Relaxed structures: Cmcm TiSi2(010) on Pm-3m LaSn3(100)

9 cells of TiSi2(010) on 5 of LaSn3(100), with [001] along [012]; the film is strained by +1.2% and +0.0% in the plane and −0.2% along its normal. The learned potential PET-MAD placed the film on the substrate, for up to three pairs of terminations. DFT then relaxed up to 6 Å on each side of the interface, with the rest of the substrate held and the rest of the film rigid, and the same atoms of each slab alone.

The interface (15 La, 72 Si, 45 Sn and 36 Ti atoms), relaxed in r2SCAN+rVV10:
168
Lattice="4.7812 9.5623 0 -9.5623 4.7812 0 0 0 38.4" pbc="T T F"
Sn -2.404 2.389 6.514
La -4.792 4.783 6.515
La -0.011 4.783 6.515
Sn -7.185 7.17 6.514
Sn -2.404 7.17 6.514
Sn 2.377 7.17 6.514
La -4.792 9.564 6.515
La -0.011 9.564 6.515
La 4.77 9.564 6.515
Sn -2.404 11.951 6.514
Sn -4.78 2.393 8.773
Sn 0.001 2.393 8.773
Sn -7.172 4.785 8.77
Sn -2.39 4.785 8.77
Sn 2.391 4.785 8.77
Sn -4.78 7.175 8.773
Sn 0.001 7.175 8.773
Sn -2.39 9.566 8.77
Sn 2.391 9.566 8.77
Sn -4.78 11.956 8.773
La 0 0 11.109
Sn -2.391 2.391 11.109
La -4.781 4.781 11.109
La 0 4.781 11.109
Sn -7.172 7.172 11.109
Sn -2.391 7.172 11.109
Sn 2.391 7.172 11.109
La -4.781 9.562 11.109
La 0 9.562 11.109
Sn -2.391 11.953 11.109
Sn -4.781 2.391 13.5
Sn 0 2.391 13.5
Sn -7.172 4.781 13.5
Sn -2.391 4.781 13.5
Sn 2.391 4.781 13.5
Sn -4.781 7.172 13.5
Sn 0 7.172 13.5
Sn -2.391 9.562 13.5
Sn 2.391 9.562 13.5
Sn -4.781 11.953 13.5
Sn -2.391 2.39 15.708
Sn -7.198 7.169 15.717
Sn -2.379 7.154 15.717
Sn 2.381 7.187 15.718
La -4.781 9.561 15.667
Sn -2.364 11.956 15.719
La -4.787 4.802 15.952
La 0.006 4.79 15.969
La -0.006 9.551 15.969
La -4.775 14.324 15.954
Sn -7.169 4.779 18.299
Sn 2.73 5.5 18.312
Sn 0.004 7.17 18.328
Sn -5.502 7.495 18.294
Sn -2.726 8.835 18.311
Sn -4.054 11.621 18.295
Sn 0.326 2.688 18.515
Sn -2.701 5.067 18.522
Sn 2.705 9.27 18.524
Sn -0.333 11.654 18.51
Ti -2.386 2.384 20.596
Ti -5.548 3.984 20.61
Ti -8.787 5.568 20.609
Ti -0.794 5.558 20.618
Ti -3.939 7.156 20.611
Ti -7.177 8.711 20.614
Ti 0.802 8.774 20.619
Ti -2.377 10.403 20.614
Ti -5.615 11.957 20.611
Si -6.355 6.347 21.037
Si 1.586 6.354 21.048
Si -1.578 7.978 21.048
Si -3.2 12.767 21.037
Si -4.777 9.557 21.056
Si -0.012 3.176 21.167
Si -3.184 4.766 21.163
Si 3.193 9.566 21.164
Si 0.02 11.156 21.163
Si -5.574 7.946 22.648
Si -3.98 11.167 22.648
Si -0.799 1.592 22.735
Si -3.973 3.178 22.734
Si -7.168 4.776 22.662
Si 0.811 4.786 22.707
Si -2.381 6.386 22.686
Si 2.39 7.946 22.687
Si -0.803 9.547 22.706
Ti -1.587 3.987 23.326
Ti -4.771 5.569 23.325
Ti -7.966 7.171 23.318
Ti 0.004 7.166 23.311
Ti -3.188 8.764 23.305
Ti -6.365 10.349 23.305
Ti 1.596 10.345 23.326
Ti -1.587 11.942 23.317
Ti -4.783 13.544 23.325
Si -2.386 2.385 25.294
Si 0.006 3.18 25.301
Si -5.574 3.979 25.289
Si -3.182 4.776 25.301
Si -8.761 5.572 25.289
Si -0.79 5.575 25.292
Si -6.37 6.368 25.291
Si 1.601 6.369 25.296
Si -3.979 7.168 25.283
Si -1.593 7.963 25.296
Si -7.165 8.759 25.283
Si 0.799 8.757 25.292
Si -4.777 9.557 25.29
Si 3.191 9.556 25.302
Si -2.388 10.354 25.283
Si 0.002 11.152 25.301
Si -5.575 11.945 25.283
Si -3.184 12.746 25.291
Ti -0.793 1.588 27.262
Ti -3.98 3.182 27.262
Ti -7.168 4.775 27.262
Ti 0.801 4.775 27.262
Ti -2.386 6.369 27.262
Ti -5.574 7.963 27.262
Ti 2.395 7.963 27.262
Ti -0.793 9.557 27.262
Ti -3.98 11.15 27.262
Si -1.589 3.979 27.87
Si -4.777 5.572 27.87
Si -7.964 7.166 27.87
Si 0.005 7.166 27.87
Si -3.183 8.76 27.87
Si -6.37 10.354 27.87
Si 1.598 10.354 27.87
Si -1.589 11.947 27.87
Si -4.777 13.541 27.87
Si -2.386 2.385 29.494
Si -5.574 3.978 29.494
Si -8.761 5.572 29.494
Si -0.793 5.572 29.494
Si -3.98 7.166 29.494
Si -7.168 8.759 29.494
Si 0.801 8.759 29.494
Si -2.386 10.353 29.494
Si -5.574 11.947 29.494
Ti 0.005 3.18 29.968
Ti -3.183 4.774 29.968
Ti -6.37 6.368 29.968
Ti 1.599 6.368 29.968
Ti -1.589 7.962 29.968
Ti -4.776 9.555 29.968
Ti 3.192 9.555 29.968
Ti 0.005 11.149 29.968
Ti -3.182 12.743 29.968
Si -0.787 1.587 31.98
Si -3.974 3.181 31.98
Si -1.589 3.979 31.992
Si -7.162 4.775 31.98
Si 0.807 4.775 31.98
Si -4.776 5.573 31.992
Si -2.381 6.369 31.98
Si -7.964 7.166 31.992
Si 0.005 7.166 31.992
Si -5.568 7.962 31.98
Si 2.401 7.962 31.98
Si -3.182 8.76 31.992
Si -0.787 9.556 31.98
Si -6.37 10.354 31.992
Si 1.599 10.354 31.992
Si -3.974 11.15 31.98
Si -1.589 11.947 31.992
Si -4.776 13.541 31.992

The strained slab of Cmcm TiSi2(010) alone (72 Si and 36 Ti atoms), relaxed in r2SCAN+rVV10:
108
Lattice="4.7812 9.5623 0 -9.5623 4.7812 0 0 0 25.6" pbc="T T F"
Ti -2.396 2.373 7.135
Ti -5.567 3.989 7.135
Ti -8.763 5.571 7.131
Ti -0.787 5.582 7.135
Si -6.372 6.368 7.131
Ti -3.982 7.164 7.131
Si -1.591 7.962 7.133
Ti -7.177 8.747 7.135
Ti 0.799 8.758 7.132
Si 3.19 9.556 7.134
Ti -2.396 10.341 7.135
Ti -5.567 11.958 7.135
Si -0.003 3.178 7.348
Si -3.179 4.777 7.346
Si 1.602 6.37 7.349
Si -3.179 12.746 7.347
Si -4.784 9.553 7.352
Si -0.003 11.146 7.352
Si -0.823 1.552 9.021
Si -7.14 4.809 9.02
Si -2.359 6.402 9.02
Si -5.605 7.926 9.021
Si 2.422 7.996 9.021
Si -0.824 9.52 9.022
Si -3.981 3.182 9.06
Si 0.8 4.774 9.061
Si -3.981 11.15 9.061
Ti -1.591 3.978 9.729
Ti -4.754 5.572 9.741
Ti -7.991 7.164 9.741
Ti 0.027 7.165 9.741
Ti -3.21 8.758 9.741
Ti -6.372 10.352 9.728
Ti 1.571 10.352 9.741
Ti -1.591 11.946 9.728
Ti -4.754 13.541 9.741
Si -2.39 2.383 11.701
Si 0 3.177 11.713
Si -5.573 3.978 11.701
Si -3.182 4.777 11.713
Si -8.763 5.571 11.705
Si -0.792 5.572 11.701
Si -6.372 6.368 11.707
Si 1.599 6.371 11.713
Si -3.982 7.165 11.705
Si -1.591 7.961 11.707
Si -7.172 8.758 11.701
Si 0.799 8.758 11.705
Si -4.782 9.552 11.713
Si 3.19 9.555 11.707
Si -2.39 10.351 11.701
Si 0 11.146 11.713
Si -5.573 11.947 11.701
Si -3.182 12.746 11.713
Ti -0.795 1.587 13.686
Ti -3.982 3.18 13.686
Ti -7.17 4.774 13.686
Ti 0.799 4.774 13.686
Ti -2.389 6.368 13.686
Ti -5.576 7.961 13.686
Ti 2.393 7.961 13.686
Ti -0.795 9.555 13.686
Ti -3.982 11.149 13.686
Si -1.591 3.977 14.294
Si -4.779 5.571 14.294
Si -7.966 7.165 14.294
Si 0.003 7.165 14.294
Si -3.185 8.758 14.294
Si -6.372 10.352 14.294
Si 1.596 10.352 14.294
Si -1.591 11.946 14.294
Si -4.779 13.54 14.294
Si -2.389 2.383 15.917
Si -5.576 3.977 15.917
Si -8.763 5.57 15.917
Si -0.795 5.57 15.917
Si -3.982 7.164 15.917
Si -7.17 8.758 15.917
Si 0.799 8.758 15.917
Si -2.389 10.352 15.917
Si -5.576 11.945 15.917
Ti 0.003 3.179 16.392
Ti -3.185 4.773 16.392
Ti -6.372 6.366 16.392
Ti 1.597 6.366 16.392
Ti -1.591 7.96 16.392
Ti -4.778 9.554 16.392
Ti 3.19 9.554 16.392
Ti 0.003 11.147 16.392
Ti -3.184 12.741 16.392
Si -0.789 1.586 18.403
Si -3.976 3.18 18.403
Si -1.591 3.977 18.415
Si -7.164 4.773 18.403
Si 0.805 4.773 18.403
Si -4.778 5.571 18.415
Si -2.382 6.367 18.403
Si -7.966 7.165 18.415
Si 0.003 7.165 18.415
Si -5.57 7.961 18.403
Si 2.399 7.961 18.403
Si -3.185 8.759 18.415
Si -0.789 9.555 18.403
Si -6.372 10.352 18.415
Si 1.597 10.352 18.415
Si -3.976 11.148 18.403
Si -1.591 11.946 18.415
Si -4.778 13.54 18.415

The interface (15 La, 72 Si, 45 Sn and 36 Ti atoms), relaxed in r2SCAN+rVV10:
168
Lattice="4.7812 9.5623 0 -9.5623 4.7812 0 0 0 40.32" pbc="T T F"
Sn -4.788 2.398 7.059
Sn -0.006 2.398 7.059
Sn -7.168 4.755 7.052
Sn -2.386 4.755 7.052
Sn -4.788 7.18 7.059
Sn -0.006 7.18 7.059
Sn -7.168 9.536 7.052
Sn -2.386 9.536 7.052
Sn 2.395 9.536 7.052
Sn -4.788 11.961 7.059
Sn -2.389 2.389 9.176
Sn -7.17 7.17 9.176
Sn -2.389 7.17 9.176
Sn 2.393 7.17 9.176
Sn -2.389 11.951 9.176
La -4.784 4.781 9.674
La -0.003 4.781 9.674
La -4.784 9.562 9.674
La -0.003 9.562 9.674
La 4.778 9.562 9.674
Sn -4.781 2.391 11.923
Sn 0 2.391 11.923
Sn -7.172 4.781 11.923
Sn -2.391 4.781 11.923
Sn 2.391 4.781 11.923
Sn -4.781 7.172 11.923
Sn 0 7.172 11.923
Sn -2.391 9.562 11.923
Sn 2.391 9.562 11.923
Sn -4.781 11.953 11.923
La 0 0 14.314
Sn -2.391 2.391 14.314
La -4.781 4.781 14.314
La 0 4.781 14.314
Sn -7.172 7.172 14.314
Sn -2.391 7.172 14.314
Sn 2.391 7.172 14.314
La -4.781 9.562 14.314
La 0 9.562 14.314
Sn -2.391 11.953 14.314
Sn -4.863 2.446 16.748
Sn -0.001 2.373 16.732
Sn -2.471 4.611 16.712
Sn -7.062 4.931 16.748
Sn -7.154 9.504 16.73
Sn -2.375 9.689 16.732
Sn 2.367 9.672 16.719
Sn -4.769 12.007 16.658
Sn -4.635 7.101 16.763
Sn -0.225 7.201 16.767
Sn 2.32 7.212 18.62
La -9.439 4.756 19.014
La -0.147 4.767 18.998
La -4.747 9.595 19
La -0.032 9.706 19.13
La -4.739 4.696 19.236
Sn -2.372 7.275 19.232
Sn -7.196 7.465 19.517
Sn -2.172 2.102 19.646
Sn -2.558 11.937 19.661
Si 2.676 7.32 21.251
Si -2.194 5.693 21.361
Si -5.314 7.279 21.372
Si -3.82 2.599 21.565
Si -6.911 4.167 21.559
Si 1.066 4.101 21.723
Si -3.73 10.518 21.741
Si -0.577 0.977 21.813
Si -0.542 8.909 21.983
Ti -1.373 3.375 22.246
Ti 0.261 6.524 22.205
Ti -2.951 8.118 22.185
Ti -6.143 9.687 22.224
Ti 1.845 9.743 22.211
Ti -4.515 12.895 22.224
Ti -4.547 4.96 22.336
Ti -7.741 6.491 22.261
Ti -1.338 11.312 22.28
Si -2.153 1.759 24.19
Si 0.238 2.554 24.207
Si -5.331 3.345 24.219
Si -2.944 4.155 24.204
Si -8.53 4.932 24.203
Si -0.555 4.949 24.176
Si -6.142 5.734 24.208
Si 1.847 5.738 24.164
Si -3.74 6.546 24.194
Si -1.35 7.323 24.173
Si -6.927 8.122 24.185
Si 1.05 8.113 24.176
Si -4.541 8.923 24.17
Si 3.419 8.914 24.165
Si -2.154 9.716 24.215
Si 0.248 10.517 24.204
Si -5.347 11.319 24.169
Si -2.949 12.114 24.192
Ti -0.564 0.952 26.188
Ti -3.738 2.55 26.213
Ti -6.934 4.139 26.21
Ti 1.04 4.15 26.186
Ti -2.147 5.745 26.206
Ti -5.335 7.337 26.202
Ti 2.633 7.33 26.2
Ti -0.551 8.918 26.184
Ti -3.753 10.519 26.186
Si -1.353 3.347 26.777
Si -4.541 4.941 26.777
Si -7.728 6.535 26.777
Si 0.241 6.535 26.777
Si -2.947 8.128 26.777
Si -6.134 9.722 26.777
Si 1.834 9.722 26.777
Si -1.353 11.316 26.777
Si -4.541 12.91 26.777
Si -2.149 1.753 28.357
Si -5.336 3.346 28.357
Si -8.524 4.94 28.357
Si -0.555 4.94 28.357
Si -3.743 6.534 28.357
Si -6.93 8.127 28.357
Si 1.039 8.127 28.357
Si -2.149 9.721 28.357
Si -5.336 11.315 28.357
Ti 0.245 2.549 28.918
Ti -2.943 4.143 28.918
Ti -6.13 5.737 28.918
Ti 1.838 5.737 28.918
Ti -1.349 7.33 28.918
Ti -4.537 8.924 28.918
Ti 3.432 8.924 28.918
Ti 0.245 10.518 28.918
Ti -2.943 12.111 28.918
Si -0.552 0.958 30.918
Si -3.74 2.552 30.918
Si -1.346 3.352 30.931
Si -6.927 4.146 30.918
Si 1.042 4.146 30.918
Si -4.534 4.946 30.931
Si -2.146 5.74 30.918
Si -7.721 6.54 30.931
Si 0.248 6.54 30.931
Si -5.333 7.333 30.918
Si 2.635 7.333 30.918
Si -2.94 8.133 30.931
Si -0.552 8.927 30.918
Si -6.127 9.727 30.931
Si 1.841 9.727 30.931
Si -3.74 10.521 30.918
Si -1.346 11.321 30.931
Si -4.534 12.915 30.931
Ti -2.149 1.756 32.886
Ti -5.337 3.35 32.886
Ti -8.524 4.944 32.886
Ti -0.555 4.944 32.886
Ti -3.743 6.537 32.886
Ti -6.93 8.131 32.886
Ti 1.038 8.131 32.886
Ti -2.149 9.725 32.886
Ti -5.336 11.319 32.886
Si 0.242 2.552 33.455
Si -2.946 4.146 33.455
Si -6.133 5.739 33.455
Si 1.835 5.739 33.455
Si -1.352 7.333 33.455
Si -4.54 8.927 33.455
Si 3.429 8.927 33.455
Si 0.242 10.52 33.455
Si -2.946 12.114 33.455

The strained slab of Cmcm TiSi2(010) alone (72 Si and 36 Ti atoms), relaxed in r2SCAN+rVV10:
108
Lattice="4.7812 9.5623 0 -9.5623 4.7812 0 0 0 25.6" pbc="T T F"
Si -0.558 0.976 6.998
Si -3.745 2.57 6.998
Si -6.933 4.164 6.998
Si 1.036 4.164 6.998
Si -2.152 5.758 6.998
Si -5.339 7.351 6.998
Si 2.629 7.351 6.998
Si -0.558 8.945 6.998
Si -3.745 10.539 6.998
Ti -1.355 3.367 7.468
Ti -4.542 4.961 7.468
Ti -7.73 6.554 7.468
Ti 0.239 6.554 7.468
Ti -2.949 8.148 7.468
Ti -6.136 9.742 7.468
Ti 1.833 9.742 7.468
Ti -1.355 11.336 7.468
Ti -4.542 12.929 7.468
Si -2.152 1.773 9.433
Si 0.239 2.57 9.428
Si -5.339 3.367 9.433
Si -2.949 4.164 9.428
Si -8.527 4.961 9.433
Si -0.558 4.961 9.433
Si -6.136 5.758 9.428
Si 1.832 5.758 9.428
Si -3.745 6.554 9.433
Si -1.355 7.351 9.427
Si -6.933 8.148 9.433
Si 1.036 8.148 9.433
Si -4.542 8.945 9.428
Si 3.426 8.945 9.428
Si -2.152 9.742 9.433
Si 0.239 10.539 9.427
Si -5.339 11.336 9.433
Si -2.949 12.133 9.428
Ti -0.558 0.977 11.423
Ti -3.746 2.57 11.423
Ti -6.933 4.164 11.423
Ti 1.035 4.164 11.423
Ti -2.152 5.758 11.423
Ti -5.34 7.351 11.423
Ti 2.629 7.351 11.423
Ti -0.558 8.945 11.423
Ti -3.746 10.539 11.423
Si -1.356 3.367 12.017
Si -4.543 4.961 12.017
Si -7.731 6.555 12.017
Si 0.238 6.555 12.017
Si -2.949 8.148 12.017
Si -6.137 9.742 12.017
Si 1.832 9.742 12.017
Si -1.356 11.336 12.017
Si -4.543 12.93 12.017
Si -2.151 1.773 13.596
Si -5.339 3.366 13.596
Si -8.526 4.96 13.596
Si -0.558 4.96 13.596
Si -3.745 6.554 13.596
Si -6.932 8.147 13.596
Si 1.036 8.147 13.596
Si -2.151 9.741 13.596
Si -5.339 11.335 13.596
Ti 0.242 2.569 14.158
Ti -2.945 4.163 14.158
Ti -6.133 5.756 14.158
Ti 1.836 5.756 14.158
Ti -1.352 7.35 14.158
Ti -4.539 8.944 14.158
Ti 3.429 8.944 14.158
Ti 0.242 10.538 14.158
Ti -2.945 12.131 14.158
Si -0.554 0.979 16.158
Si -3.742 2.572 16.158
Si -1.349 3.372 16.17
Si -6.929 4.166 16.158
Si 1.039 4.166 16.158
Si -4.536 4.966 16.17
Si -2.148 5.76 16.158
Si -7.723 6.56 16.17
Si 0.245 6.56 16.17
Si -5.336 7.353 16.158
Si 2.633 7.353 16.158
Si -2.942 8.153 16.17
Si -0.555 8.947 16.158
Si -6.13 9.747 16.17
Si 1.839 9.747 16.17
Si -3.742 10.541 16.158
Si -1.349 11.341 16.17
Si -4.536 12.935 16.17
Ti -2.152 1.776 18.125
Ti -5.339 3.37 18.125
Ti -8.526 4.964 18.125
Ti -0.558 4.964 18.125
Ti -3.745 6.557 18.125
Ti -6.933 8.151 18.125
Ti 1.036 8.151 18.125
Ti -2.152 9.745 18.125
Ti -5.339 11.338 18.125
Si 0.239 2.572 18.695
Si -2.948 4.165 18.695
Si -6.136 5.759 18.695
Si 1.833 5.759 18.695
Si -1.355 7.353 18.695
Si -4.542 8.947 18.695
Si 3.426 8.947 18.695
Si 0.239 10.54 18.695
Si -2.948 12.134 18.695

The interface (15 La, 72 Si, 45 Sn and 36 Ti atoms), relaxed in r2SCAN+rVV10:
168
Lattice="4.7812 9.5623 0 -9.5623 4.7812 0 0 0 40.32" pbc="T T F"
Sn -4.788 2.398 7.202
Sn -0.006 2.398 7.202
Sn -7.168 4.755 7.196
Sn -2.386 4.755 7.196
Sn -4.788 7.18 7.202
Sn -0.006 7.18 7.202
Sn -7.168 9.536 7.196
Sn -2.386 9.536 7.196
Sn 2.395 9.536 7.196
Sn -4.788 11.961 7.202
Sn -2.389 2.389 9.32
Sn -7.17 7.17 9.32
Sn -2.389 7.17 9.32
Sn 2.393 7.17 9.32
Sn -2.389 11.951 9.32
La -4.784 4.781 9.818
La -0.003 4.781 9.818
La -4.784 9.562 9.818
La -0.003 9.562 9.818
La 4.778 9.562 9.818
Sn -4.781 2.391 12.067
Sn 0 2.391 12.067
Sn -7.172 4.781 12.067
Sn -2.391 4.781 12.067
Sn 2.391 4.781 12.067
Sn -4.781 7.172 12.067
Sn 0 7.172 12.067
Sn -2.391 9.562 12.067
Sn 2.391 9.562 12.067
Sn -4.781 11.953 12.067
La 0 0 14.458
Sn -2.391 2.391 14.458
La -4.781 4.781 14.458
La 0 4.781 14.458
Sn -7.172 7.172 14.458
Sn -2.391 7.172 14.458
Sn 2.391 7.172 14.458
La -4.781 9.562 14.458
La 0 9.562 14.458
Sn -2.391 11.953 14.458
Sn 2.327 9.497 16.845
Sn 0.033 2.395 16.869
Sn -4.8 2.473 16.853
Sn -7.175 4.79 16.906
Sn -2.394 4.828 16.881
Sn 2.432 4.874 16.855
Sn -4.769 7.155 16.87
Sn -0.1 7.248 16.884
Sn -2.404 9.577 16.855
Sn -4.685 11.897 16.863
Sn -2.349 2.495 19.026
La 0.164 4.845 19.109
La 4.559 9.5 19.089
Sn -7.258 7.077 19.195
La -4.764 9.427 19.209
La -0.033 9.806 19.179
La -4.765 4.855 19.26
Sn 2.362 7.183 19.486
Sn -2.058 7.282 19.94
Sn -2.684 12.018 19.948
Ti -2.359 1.823 21.759
Ti -7.099 8.084 21.814
Ti 0.815 8.086 21.846
Ti -5.477 11.368 21.84
Ti -2.346 9.723 21.933
Ti -5.572 3.301 21.995
Ti -8.598 4.942 21.953
Ti -0.845 4.979 22.002
Si 1.633 5.693 22.042
Ti -3.895 6.585 22.009
Si 0.045 2.577 22.064
Si 3.263 8.987 22.071
Si -3.215 4.172 22.237
Si -6.234 5.722 22.235
Si -4.757 8.97 22.332
Si 0.08 10.481 22.284
Si -1.539 7.357 22.568
Si -3.144 12.113 22.569
Si -0.746 0.98 23.797
Si 0.85 4.154 23.82
Si 2.447 7.341 23.768
Si -3.904 2.554 23.9
Si -5.556 7.335 23.925
Si -7.093 4.206 23.996
Si -2.367 5.703 24.007
Si -0.707 8.98 24.005
Si -3.965 10.494 24.015
Ti -1.528 3.344 24.576
Ti -4.728 4.949 24.598
Ti 0.071 6.549 24.588
Ti -7.936 6.56 24.58
Ti -3.139 8.136 24.596
Ti -6.345 9.728 24.566
Ti 1.673 9.739 24.556
Ti -1.538 11.335 24.591
Ti -4.749 12.926 24.581
Si -2.33 1.768 26.535
Si 0.051 2.564 26.546
Si -0.738 4.95 26.545
Si -8.721 4.959 26.544
Si 1.645 5.753 26.544
Si -7.129 8.14 26.541
Si 0.86 8.139 26.538
Si 3.24 8.939 26.542
Si -5.537 11.332 26.54
Si -5.521 3.36 26.554
Si -3.128 4.151 26.558
Si -6.333 5.756 26.558
Si -3.938 6.548 26.555
Si -1.535 7.34 26.563
Si -4.743 8.941 26.555
Si -2.338 9.736 26.555
Si 0.065 10.53 26.551
Si -3.142 12.132 26.561
Ti -0.745 0.969 28.527
Ti -3.932 2.563 28.527
Ti -7.12 4.157 28.527
Ti 0.849 4.157 28.527
Ti -2.339 5.75 28.527
Ti -5.526 7.344 28.527
Ti 2.443 7.344 28.527
Ti -0.745 8.938 28.527
Ti -3.932 10.532 28.527
Si -1.541 3.36 29.135
Si -4.729 4.954 29.135
Si -7.916 6.548 29.135
Si 0.052 6.548 29.135
Si -3.135 8.141 29.135
Si -6.322 9.735 29.135
Si 1.646 9.735 29.135
Si -1.541 11.329 29.135
Si -4.729 12.922 29.135
Si -2.339 1.766 30.758
Si -5.526 3.36 30.758
Si -8.713 4.953 30.758
Si -0.745 4.953 30.758
Si -3.932 6.547 30.758
Si -7.12 8.141 30.758
Si 0.849 8.141 30.758
Si -2.339 9.734 30.758
Si -5.526 11.328 30.758
Ti 0.053 2.562 31.233
Ti -3.135 4.155 31.233
Ti -6.322 5.749 31.233
Ti 1.647 5.749 31.233
Ti -1.541 7.343 31.233
Ti -4.728 8.937 31.233
Ti 3.24 8.937 31.233
Ti 0.053 10.53 31.233
Ti -3.135 12.124 31.233
Si -0.739 0.969 33.245
Si -3.926 2.562 33.245
Si -7.114 4.156 33.245
Si 0.855 4.156 33.245
Si -2.333 5.75 33.245
Si -5.52 7.344 33.245
Si 2.449 7.344 33.245
Si -0.739 8.937 33.245
Si -3.926 10.531 33.245
Si -1.541 3.36 33.257
Si -4.728 4.954 33.257
Si -7.916 6.548 33.257
Si 0.053 6.548 33.257
Si -3.135 8.141 33.257
Si -6.322 9.735 33.257
Si 1.647 9.735 33.257
Si -1.541 11.329 33.257
Si -4.728 12.923 33.257
